Relaxed structures from a DFT study of C on Si's site next to a vacancy of Si in SiGe (F-43m)

They can include metastable forms and reference structures, such as a clean host or a free molecule. Learned potentials proposed many of the starting structures, and made any amorphous part.

A periodic cell (1 C, 108 Ge and 106 Si atoms), relaxed in HSE06:
215
Lattice="-0.0001 0 -16.6403 16.6402 0 0.0001 0 -16.6402 0" pbc="T T T"
Ge 2.793 -13.814 -16.614
Ge 5.557 -11.078 -16.637
Ge 2.774 -8.325 -16.633
Ge 0 -5.574 -16.633
Ge 8.316 -2.768 -16.636
Si 4.126 -1.463 -15.38
Si 15.421 -1.359 -15.431
Si 1.401 -15.251 -15.307
Si 6.929 -15.259 -15.252
Si 12.498 -15.26 -15.27
Si 9.708 -12.489 -15.258
Si 15.256 -12.474 -15.259
Si 6.945 -9.693 -15.254
Si 12.476 -9.708 -15.257
Si 4.16 -6.887 -15.313
Si 9.71 -6.917 -15.26
Si 1.461 -4.188 -15.343
Si 6.871 -4.157 -15.322
Si 12.504 -4.142 -15.264
Si 9.71 -1.385 -15.255
Si 4.178 -12.445 -15.235
Si 1.387 -9.706 -15.246
Si 15.251 -6.946 -15.248
Ge 0.071 -2.764 -13.964
Ge 13.959 -0.013 -13.963
Ge 0.007 -13.874 -13.891
Ge 5.548 -13.867 -13.867
Ge 11.102 -13.878 -13.871
Ge 2.778 -11.078 -13.853
Ge 8.323 -11.096 -13.868
Ge 13.865 -11.092 -13.866
Ge -0.001 -8.324 -13.859
Ge 5.552 -8.283 -13.9
Ge 11.092 -8.312 -13.871
Ge 2.781 -5.561 -13.876
Ge 8.283 -5.537 -13.909
Ge 13.876 -5.54 -13.875
Ge 5.525 -2.774 -13.903
Ge 11.105 -2.769 -13.876
Ge 2.771 -0.043 -13.947
Ge 8.319 -0.002 -13.867
Si 4.154 -15.287 -12.523
Si 9.709 -15.258 -12.48
Si 15.268 -15.261 -12.504
Si 1.394 -12.489 -12.489
Si 6.934 -12.483 -12.476
Si 12.482 -12.485 -12.482
Si 4.166 -9.677 -12.487
Si 9.709 -9.705 -12.483
Si 15.254 -9.71 -12.474
Si 1.388 -6.935 -12.479
Si 6.933 -6.923 -12.486
Si 12.484 -6.925 -12.485
Si 4.157 -4.159 -12.495
Si 9.691 -4.154 -12.506
Si 15.293 -4.137 -12.538
Si 1.4 -1.391 -12.512
Si 6.92 -1.39 -12.496
Si 12.53 -1.381 -12.53
Ge 2.776 -13.89 -11.111
Ge 8.318 -13.874 -11.086
Ge 13.871 -13.88 -11.105
Ge 0.003 -11.104 -11.094
Ge 5.543 -11.091 -11.095
Ge 11.094 -11.094 -11.095
Ge 2.777 -8.312 -11.082
Ge 8.318 -8.317 -11.097
Ge 13.869 -8.312 -11.093
Ge 0.008 -5.526 -11.112
Ge 5.545 -5.538 -11.095
Ge 11.086 -5.54 -11.105
Ge 2.775 -2.771 -11.104
Ge 8.313 -2.773 -11.1
Ge 13.891 -2.771 -11.122
Ge 0.01 -0.009 -11.111
Ge 5.538 -0.007 -11.103
Ge 11.114 -0.008 -11.112
Si 1.389 -15.264 -9.709
Si 6.921 -15.264 -9.702
Si 12.482 -15.259 -9.709
Si 4.156 -12.496 -9.702
Si 9.705 -12.481 -9.707
Si 15.255 -12.492 -9.71
Si 1.39 -9.712 -9.702
Si 6.93 -9.706 -9.706
Si 12.481 -9.704 -9.71
Si 4.159 -6.918 -9.696
Si 9.707 -6.929 -9.709
Si 15.26 -6.913 -9.717
Si 1.39 -4.151 -9.708
Si 6.929 -4.153 -9.7
Si 12.487 -4.151 -9.715
Si 4.155 -1.389 -9.705
Si 9.703 -1.387 -9.702
Si 15.261 -1.388 -9.713
Ge 0.001 -13.877 -8.318
Ge 5.533 -13.896 -8.294
Ge 11.086 -13.874 -8.322
Ge 2.774 -11.099 -8.302
Ge 8.315 -11.098 -8.318
Ge 13.866 -11.097 -8.327
Ge 0.004 -8.305 -8.327
Ge 5.544 -8.317 -8.317
Ge 11.094 -8.318 -8.321
Ge 2.773 -5.528 -8.305
Ge 8.319 -5.544 -8.318
Ge 13.882 -5.533 -8.31
Ge 0.004 -2.769 -8.313
Ge 5.535 -2.771 -8.305
Ge 11.091 -2.774 -8.305
Ge 2.767 -0.009 -8.309
Ge 8.287 -0.013 -8.292
Ge 13.869 -0.005 -8.319
Si 4.14 -15.291 -6.881
Si 9.696 -15.262 -6.93
Si 15.251 -15.258 -6.925
Si 1.381 -12.492 -6.917
Si 6.926 -12.492 -6.929
Si 12.473 -12.482 -6.938
Si 4.159 -9.691 -6.913
Si 9.705 -9.708 -6.934
Si 15.251 -9.695 -6.95
Si 1.394 -6.926 -6.924
Si 6.934 -6.933 -6.933
Si 12.481 -6.923 -6.937
Si 9.679 -4.152 -6.909
Si 15.286 -4.157 -6.9
Si 4.154 -4.145 -6.901
Si 1.379 -1.384 -6.913
Si 6.872 -1.388 -6.868
Si 12.495 -1.391 -6.915
Ge -0.001 -11.071 -5.559
Ge 13.865 -8.316 -5.551
Ge 16.636 -16.636 -5.523
Ge 2.763 -13.884 -5.511
Ge 8.299 -13.888 -5.536
Ge 13.861 -13.862 -5.549
Ge 5.544 -11.098 -5.545
Ge 11.085 -11.1 -5.545
Ge 2.781 -8.283 -5.511
Ge 8.321 -8.32 -5.546
Ge 5.55 -5.55 -5.542
Ge 0.042 -5.546 -5.496
Ge 11.093 -5.538 -5.545
Ge 2.75 -2.765 -5.504
Ge 8.268 -2.776 -5.498
Ge 13.901 -2.771 -5.511
Ge 11.087 -0.007 -5.544
Ge 5.44 -0.059 -5.401
Si 12.482 -15.261 -4.162
Si 4.153 -12.48 -4.151
Si 9.698 -12.496 -4.156
Si 15.234 -12.438 -4.182
Si 1.392 -9.695 -4.16
Si 6.939 -9.718 -4.162
Si 12.467 -9.696 -4.163
Si 9.701 -6.923 -4.162
Si 15.262 -6.936 -4.159
Si 12.488 -4.157 -4.153
Si 9.694 -1.392 -4.152
Si 1.352 -15.254 -4.104
Si 6.901 -15.276 -4.136
Si 4.182 -6.892 -4.106
Si 1.457 -4.168 -4.069
Si 6.857 -4.162 -4.095
Si 15.316 -1.399 -4.095
Si 3.973 -1.445 -3.916
Ge 13.884 -16.634 -2.774
Ge 5.514 -13.884 -2.762
Ge 11.083 -13.888 -2.771
Ge 16.61 -13.807 -2.796
Ge 2.774 -11.082 -2.77
Ge 8.312 -11.108 -2.77
Ge 13.864 -11.065 -2.775
Ge 0.044 -8.28 -2.771
Ge 5.561 -8.328 -2.778
Ge 11.082 -8.311 -2.774
Ge 13.877 -5.55 -2.778
Ge 8.312 -5.541 -2.774
Ge 11.096 -2.77 -2.771
Ge 8.267 -0.053 -2.763
Ge 0.101 -2.774 -2.68
Ge 2.971 -5.409 -2.602
Ge 5.344 -2.967 -2.578
Ge 2.487 -0.017 -2.484
Si 9.68 -15.286 -1.388
Si 15.282 -15.233 -1.414
Si 1.386 -12.466 -1.387
Si 6.917 -12.494 -1.378
Si 12.478 -12.477 -1.396
Si 4.166 -9.7 -1.386
Si 9.683 -9.693 -1.387
Si 15.274 -9.678 -1.389
Si 1.454 -6.884 -1.376
Si 6.891 -6.891 -1.398
Si 12.481 -6.93 -1.386
C 4.194 -4.23 -1.392
Si 9.702 -4.153 -1.387
Si 15.283 -4.172 -1.386
Si 6.856 -1.457 -1.372
Si 12.495 -1.385 -1.394
Si 4.109 -15.259 -1.349
Ge 0.256 -16.626 -0.29
Ge 2.95 -3.033 -0.268
Ge 5.392 -5.408 -0.172
Ge 8.315 -13.878 0
Ge 13.878 -13.863 -0.005
Ge 0.001 -11.081 0
Ge 11.082 -11.088 -0.004
Ge 8.297 -8.28 -0.001
Ge 13.865 -8.32 0
Ge 11.104 -5.529 -0.005
Ge 13.906 -2.764 -0.022
Ge 5.536 -0.001 0.001
Ge 11.099 -0.006 -0.006

The perfect supercell (108 Ge and 108 Si atoms), relaxed in HSE06:
216
Lattice="-0.0001 0 -16.6403 16.6402 0 0.0001 0 -16.6402 0" pbc="T T T"
Si 1.387 -15.254 -15.254
Si 6.933 -15.254 -15.254
Si 12.48 -15.254 -15.254
Si 4.16 -12.48 -15.254
Si 9.707 -12.48 -15.254
Si 15.253 -12.48 -15.254
Si 1.387 -9.707 -15.254
Si 6.933 -9.707 -15.254
Si 12.48 -9.707 -15.254
Si 4.16 -6.933 -15.254
Si 9.707 -6.933 -15.254
Si 15.253 -6.933 -15.254
Si 1.387 -4.16 -15.254
Si 6.933 -4.16 -15.254
Si 12.48 -4.16 -15.254
Si 4.16 -1.387 -15.254
Si 9.707 -1.387 -15.254
Si 15.253 -1.387 -15.254
Ge 0 -13.867 -13.867
Ge 5.547 -13.867 -13.867
Ge 11.093 -13.867 -13.867
Ge 2.773 -11.093 -13.867
Ge 8.32 -11.093 -13.867
Ge 13.867 -11.093 -13.867
Ge 0 -8.32 -13.867
Ge 5.547 -8.32 -13.867
Ge 11.093 -8.32 -13.867
Ge 2.773 -5.547 -13.867
Ge 8.32 -5.547 -13.867
Ge 13.867 -5.547 -13.867
Ge 0 -2.773 -13.867
Ge 5.547 -2.773 -13.867
Ge 11.093 -2.773 -13.867
Ge 2.773 0 -13.867
Ge 8.32 0 -13.867
Ge 13.867 0 -13.867
Si 4.16 -15.254 -12.48
Si 9.707 -15.254 -12.48
Si 15.253 -15.254 -12.48
Si 1.387 -12.48 -12.48
Si 6.933 -12.48 -12.48
Si 12.48 -12.48 -12.48
Si 4.16 -9.707 -12.48
Si 9.707 -9.707 -12.48
Si 15.253 -9.707 -12.48
Si 1.387 -6.933 -12.48
Si 6.933 -6.933 -12.48
Si 12.48 -6.933 -12.48
Si 4.16 -4.16 -12.48
Si 9.707 -4.16 -12.48
Si 15.253 -4.16 -12.48
Si 1.387 -1.387 -12.48
Si 6.933 -1.387 -12.48
Si 12.48 -1.387 -12.48
Ge 2.773 -13.867 -11.094
Ge 8.32 -13.867 -11.093
Ge 13.867 -13.867 -11.093
Ge 0 -11.093 -11.094
Ge 5.547 -11.093 -11.094
Ge 11.093 -11.093 -11.093
Ge 2.773 -8.32 -11.094
Ge 8.32 -8.32 -11.093
Ge 13.867 -8.32 -11.093
Ge 0 -5.547 -11.094
Ge 5.547 -5.547 -11.094
Ge 11.093 -5.547 -11.093
Ge 2.773 -2.773 -11.094
Ge 8.32 -2.773 -11.093
Ge 13.867 -2.773 -11.093
Ge 0 0 -11.094
Ge 5.547 0 -11.094
Ge 11.093 0 -11.093
Si 1.387 -15.254 -9.707
Si 6.933 -15.254 -9.707
Si 12.48 -15.254 -9.707
Si 4.16 -12.48 -9.707
Si 9.707 -12.48 -9.707
Si 15.253 -12.48 -9.707
Si 1.387 -9.707 -9.707
Si 6.933 -9.707 -9.707
Si 12.48 -9.707 -9.707
Si 4.16 -6.933 -9.707
Si 9.707 -6.933 -9.707
Si 15.253 -6.933 -9.707
Si 1.387 -4.16 -9.707
Si 6.933 -4.16 -9.707
Si 12.48 -4.16 -9.707
Si 4.16 -1.387 -9.707
Si 9.707 -1.387 -9.707
Si 15.253 -1.387 -9.707
Ge 0 -13.867 -8.32
Ge 5.547 -13.867 -8.32
Ge 11.093 -13.867 -8.32
Ge 2.773 -11.093 -8.32
Ge 8.32 -11.093 -8.32
Ge 13.867 -11.093 -8.32
Ge 0 -8.32 -8.32
Ge 5.547 -8.32 -8.32
Ge 11.093 -8.32 -8.32
Ge 2.773 -5.547 -8.32
Ge 8.32 -5.547 -8.32
Ge 13.867 -5.547 -8.32
Ge 0 -2.773 -8.32
Ge 5.547 -2.773 -8.32
Ge 11.093 -2.773 -8.32
Ge 2.773 0 -8.32
Ge 8.32 0 -8.32
Ge 13.867 0 -8.32
Si 4.16 -15.254 -6.933
Si 9.707 -15.254 -6.933
Si 15.254 -15.254 -6.933
Si 1.387 -12.48 -6.933
Si 6.933 -12.48 -6.933
Si 12.48 -12.48 -6.933
Si 4.16 -9.707 -6.933
Si 9.707 -9.707 -6.933
Si 15.254 -9.707 -6.933
Si 1.387 -6.933 -6.933
Si 6.933 -6.933 -6.933
Si 12.48 -6.933 -6.933
Si 4.16 -4.16 -6.933
Si 9.707 -4.16 -6.933
Si 15.254 -4.16 -6.933
Si 1.387 -1.387 -6.933
Si 6.933 -1.387 -6.933
Si 12.48 -1.387 -6.933
Ge 2.773 -13.867 -5.547
Ge 8.32 -13.867 -5.547
Ge 13.867 -13.867 -5.547
Ge 0 -11.093 -5.547
Ge 5.547 -11.093 -5.547
Ge 11.093 -11.093 -5.547
Ge 2.773 -8.32 -5.547
Ge 8.32 -8.32 -5.547
Ge 13.867 -8.32 -5.547
Ge 0 -5.547 -5.547
Ge 5.547 -5.547 -5.547
Ge 11.093 -5.547 -5.547
Ge 2.773 -2.773 -5.547
Ge 8.32 -2.773 -5.547
Ge 13.867 -2.773 -5.547
Ge 0 0 -5.547
Ge 5.547 0 -5.547
Ge 11.093 0 -5.547
Si 1.387 -15.254 -4.16
Si 6.933 -15.254 -4.16
Si 12.48 -15.254 -4.16
Si 4.16 -12.48 -4.16
Si 9.707 -12.48 -4.16
Si 15.254 -12.48 -4.16
Si 1.387 -9.707 -4.16
Si 6.933 -9.707 -4.16
Si 12.48 -9.707 -4.16
Si 4.16 -6.933 -4.16
Si 9.707 -6.933 -4.16
Si 15.254 -6.933 -4.16
Si 1.387 -4.16 -4.16
Si 6.933 -4.16 -4.16
Si 12.48 -4.16 -4.16
Si 4.16 -1.387 -4.16
Si 9.707 -1.387 -4.16
Si 15.254 -1.387 -4.16
Ge 0 -13.867 -2.773
Ge 5.547 -13.867 -2.773
Ge 11.093 -13.867 -2.773
Ge 2.773 -11.093 -2.773
Ge 8.32 -11.093 -2.773
Ge 13.867 -11.093 -2.773
Ge 0 -8.32 -2.773
Ge 5.547 -8.32 -2.773
Ge 11.093 -8.32 -2.773
Ge 2.773 -5.547 -2.773
Ge 8.32 -5.547 -2.773
Ge 13.867 -5.547 -2.773
Ge 0 -2.773 -2.773
Ge 5.547 -2.773 -2.773
Ge 11.093 -2.773 -2.773
Ge 2.773 0 -2.773
Ge 8.32 0 -2.773
Ge 13.867 0 -2.773
Si 4.16 -15.254 -1.387
Si 9.707 -15.254 -1.387
Si 15.254 -15.254 -1.387
Si 1.387 -12.48 -1.387
Si 6.933 -12.48 -1.387
Si 12.48 -12.48 -1.387
Si 4.16 -9.707 -1.387
Si 9.707 -9.707 -1.387
Si 15.254 -9.707 -1.387
Si 1.387 -6.933 -1.387
Si 6.933 -6.933 -1.387
Si 12.48 -6.933 -1.387
Si 4.16 -4.16 -1.387
Si 9.707 -4.16 -1.387
Si 15.254 -4.16 -1.387
Si 1.387 -1.387 -1.387
Si 6.933 -1.387 -1.387
Si 12.48 -1.387 -1.387
Ge 2.773 -13.867 0
Ge 8.32 -13.867 0
Ge 13.867 -13.867 0
Ge 0 -11.093 0
Ge 5.547 -11.093 0
Ge 11.093 -11.093 0
Ge 2.773 -8.32 0
Ge 8.32 -8.32 0
Ge 13.867 -8.32 0
Ge 0 -5.547 0
Ge 5.547 -5.547 0
Ge 11.093 -5.547 0
Ge 2.773 -2.773 0
Ge 8.32 -2.773 0
Ge 13.867 -2.773 0
Ge 0 0 0
Ge 5.547 0 0
Ge 11.093 0 0

A periodic cell (1 C, 108 Ge and 106 Si atoms, charge -2), relaxed in HSE06:
215
Lattice="-0.0001 0 -16.6403 16.6402 0 0.0001 0 -16.6402 0" pbc="T T T"
Ge 0.008 -5.55 -16.634
Ge 5.55 -0.008 -16.634
Si 4.19 -6.843 -15.391
Si 6.843 -4.191 -15.391
Si 1.45 -4.063 -15.421
Si 4.063 -1.45 -15.421
Si 1.396 -15.325 -15.327
Si 6.925 -15.252 -15.254
Si 12.491 -15.261 -15.261
Si 4.16 -12.48 -15.253
Si 9.703 -12.479 -15.258
Si 15.261 -12.491 -15.26
Si 1.392 -9.707 -15.257
Si 6.928 -9.699 -15.262
Si 12.479 -9.704 -15.258
Si 9.698 -6.928 -15.262
Si 15.252 -6.925 -15.254
Si 12.48 -4.16 -15.253
Si 9.707 -1.392 -15.257
Si 15.325 -1.396 -15.327
Ge 2.783 -5.494 -13.98
Ge 5.494 -2.783 -13.98
Ge 0.011 -13.915 -13.914
Ge 5.546 -13.865 -13.862
Ge 11.095 -13.873 -13.874
Ge 2.772 -11.095 -13.867
Ge 8.313 -11.089 -13.869
Ge 13.872 -11.095 -13.874
Ge 0.004 -8.314 -13.875
Ge 5.523 -8.269 -13.932
Ge 11.089 -8.314 -13.869
Ge 8.269 -5.523 -13.932
Ge 13.865 -5.546 -13.862
Ge 0.036 -2.795 -13.923
Ge 11.095 -2.772 -13.866
Ge 2.795 -0.036 -13.923
Ge 8.314 -0.004 -13.875
Ge 13.915 -0.011 -13.914
Si 4.154 -15.274 -12.503
Si 9.703 -15.26 -12.485
Si 15.264 -15.264 -12.491
Si 1.389 -12.51 -12.502
Si 6.929 -12.475 -12.475
Si 12.481 -12.481 -12.486
Si 4.161 -9.679 -12.509
Si 9.7 -9.7 -12.481
Si 15.26 -9.703 -12.485
Si 1.409 -6.892 -12.54
Si 6.92 -6.92 -12.512
Si 12.475 -6.929 -12.474
Si 4.154 -4.155 -12.53
Si 9.679 -4.162 -12.509
Si 15.274 -4.154 -12.503
Si 1.396 -1.396 -12.515
Si 6.892 -1.409 -12.54
Si 12.51 -1.389 -12.501
Ge 2.776 -13.884 -11.098
Ge 8.315 -13.873 -11.091
Ge 13.872 -13.872 -11.103
Ge 0.007 -11.101 -11.105
Ge 5.539 -11.075 -11.098
Ge 11.092 -11.092 -11.098
Ge 2.773 -8.294 -11.118
Ge 8.305 -8.305 -11.106
Ge 13.873 -8.315 -11.091
Ge 0.019 -5.54 -11.113
Ge 5.535 -5.535 -11.116
Ge 11.075 -5.539 -11.098
Ge 2.778 -2.778 -11.114
Ge 8.294 -2.773 -11.118
Ge 13.884 -2.776 -11.098
Ge 0.015 -0.015 -11.107
Ge 5.54 -0.019 -11.113
Ge 11.101 -0.007 -11.105
Si 1.394 -15.271 -9.702
Si 6.923 -15.272 -9.711
Si 12.482 -15.258 -9.711
Si 4.156 -12.481 -9.706
Si 9.704 -12.48 -9.709
Si 15.258 -12.482 -9.711
Si 1.393 -9.694 -9.712
Si 6.924 -9.69 -9.704
Si 12.48 -9.704 -9.709
Si 4.157 -6.92 -9.709
Si 9.69 -6.924 -9.704
Si 15.271 -6.923 -9.711
Si 1.398 -4.158 -9.707
Si 6.92 -4.157 -9.709
Si 12.481 -4.156 -9.706
Si 4.158 -1.399 -9.707
Si 9.694 -1.393 -9.712
Si 15.271 -1.394 -9.702
Ge 0.004 -13.873 -8.324
Ge 5.536 -13.888 -8.313
Ge 11.09 -13.87 -8.321
Ge 2.774 -11.089 -8.306
Ge 8.314 -11.089 -8.325
Ge 13.87 -11.09 -8.321
Ge 0.016 -8.295 -8.301
Ge 5.54 -8.303 -8.305
Ge 11.089 -8.314 -8.325
Ge 2.78 -5.536 -8.301
Ge 8.303 -5.54 -8.305
Ge 13.888 -5.536 -8.313
Ge 0.02 -2.776 -8.301
Ge 5.536 -2.78 -8.301
Ge 11.089 -2.774 -8.306
Ge 2.775 -0.02 -8.301
Ge 8.295 -0.016 -8.301
Ge 13.873 -0.005 -8.324
Si 4.162 -15.287 -6.898
Si 9.699 -15.261 -6.935
Si 15.256 -15.256 -6.936
Si 1.39 -12.501 -6.917
Si 6.927 -12.485 -6.942
Si 12.479 -12.479 -6.934
Si 4.15 -9.684 -6.908
Si 9.702 -9.702 -6.935
Si 15.261 -9.699 -6.935
Si 1.395 -6.899 -6.883
Si 6.911 -6.911 -6.896
Si 12.485 -6.927 -6.941
Si 4.163 -4.163 -6.892
Si 15.287 -4.162 -6.898
Si 9.684 -4.15 -6.908
Si 1.409 -1.409 -6.886
Si 6.898 -1.396 -6.883
Si 12.501 -1.39 -6.917
Ge 2.768 -13.908 -5.512
Ge 8.307 -13.874 -5.546
Ge 13.867 -13.867 -5.549
Ge 0.006 -11.091 -5.548
Ge 5.54 -11.101 -5.549
Ge 11.089 -11.089 -5.546
Ge 2.789 -8.275 -5.489
Ge 8.317 -8.317 -5.542
Ge 13.874 -8.307 -5.546
Ge 5.534 -5.534 -5.469
Ge 11.101 -5.541 -5.549
Ge 2.794 -2.794 -5.466
Ge 8.275 -2.789 -5.489
Ge 13.908 -2.769 -5.512
Ge -0.001 0.001 -5.544
Ge 11.091 -0.006 -5.548
Ge 0.055 -5.484 -5.444
Ge 5.484 -0.055 -5.444
Si 6.92 -15.266 -4.154
Si 12.477 -15.255 -4.163
Si 4.153 -12.491 -4.156
Si 9.7 -12.484 -4.16
Si 15.255 -12.477 -4.163
Si 1.386 -9.7 -4.155
Si 6.924 -9.711 -4.162
Si 12.484 -9.7 -4.16
Si 9.711 -6.924 -4.162
Si 15.266 -6.92 -4.154
Si 12.491 -4.153 -4.156
Si 9.699 -1.386 -4.155
Si 1.381 -15.311 -4.105
Si 15.31 -1.381 -4.105
Si 4.114 -6.854 -4.037
Si 1.492 -4.143 -3.965
Si 6.854 -4.114 -4.037
Si 4.143 -1.492 -3.965
Ge 8.324 -16.631 -2.768
Ge 13.87 -16.636 -2.78
Ge 5.497 -13.917 -2.767
Ge 11.096 -13.866 -2.774
Ge 16.636 -13.87 -2.78
Ge 2.773 -11.093 -2.771
Ge 8.304 -11.105 -2.773
Ge 13.866 -11.096 -2.774
Ge 5.551 -8.313 -2.78
Ge 11.105 -8.304 -2.773
Ge 16.631 -8.324 -2.768
Ge 8.313 -5.551 -2.78
Ge 13.917 -5.497 -2.767
Ge 11.093 -2.773 -2.771
Ge 0.179 -2.582 -2.609
Ge 2.582 -0.179 -2.609
Ge 2.931 -5.407 -2.429
Ge 5.407 -2.931 -2.429
Si 4.093 -15.329 -1.374
Si 15.306 -15.306 -1.396
Si 9.711 -15.249 -1.387
Si 1.388 -12.487 -1.389
Si 6.903 -12.506 -1.389
Si 12.5 -12.5 -1.388
Si 4.156 -9.696 -1.389
Si 9.707 -9.707 -1.391
Si 15.249 -9.711 -1.387
Si 1.379 -6.928 -1.407
Si 6.913 -6.913 -1.384
Si 12.506 -6.903 -1.389
Si 9.696 -4.156 -1.389
Si 15.329 -4.093 -1.374
Si 6.928 -1.379 -1.407
Si 12.487 -1.388 -1.389
C 1.339 -1.339 -1.416
Ge 2.679 -2.679 -0.49
Ge 5.373 -5.373 -0.342
Ge 0.169 -0.169 -0.196
Ge 2.778 -13.872 0.001
Ge 8.314 -13.869 -0.001
Ge 13.903 -13.903 -0.008
Ge 0.003 -11.096 -0.003
Ge 5.539 -11.092 -0.005
Ge 11.102 -11.102 -0.006
Ge 2.757 -8.309 -0.007
Ge 8.312 -8.312 -0.01
Ge 13.869 -8.314 -0.001
Ge 11.092 -5.539 -0.005
Ge 8.309 -2.757 -0.007
Ge 13.872 -2.778 0.001
Ge 11.096 -0.003 -0.003
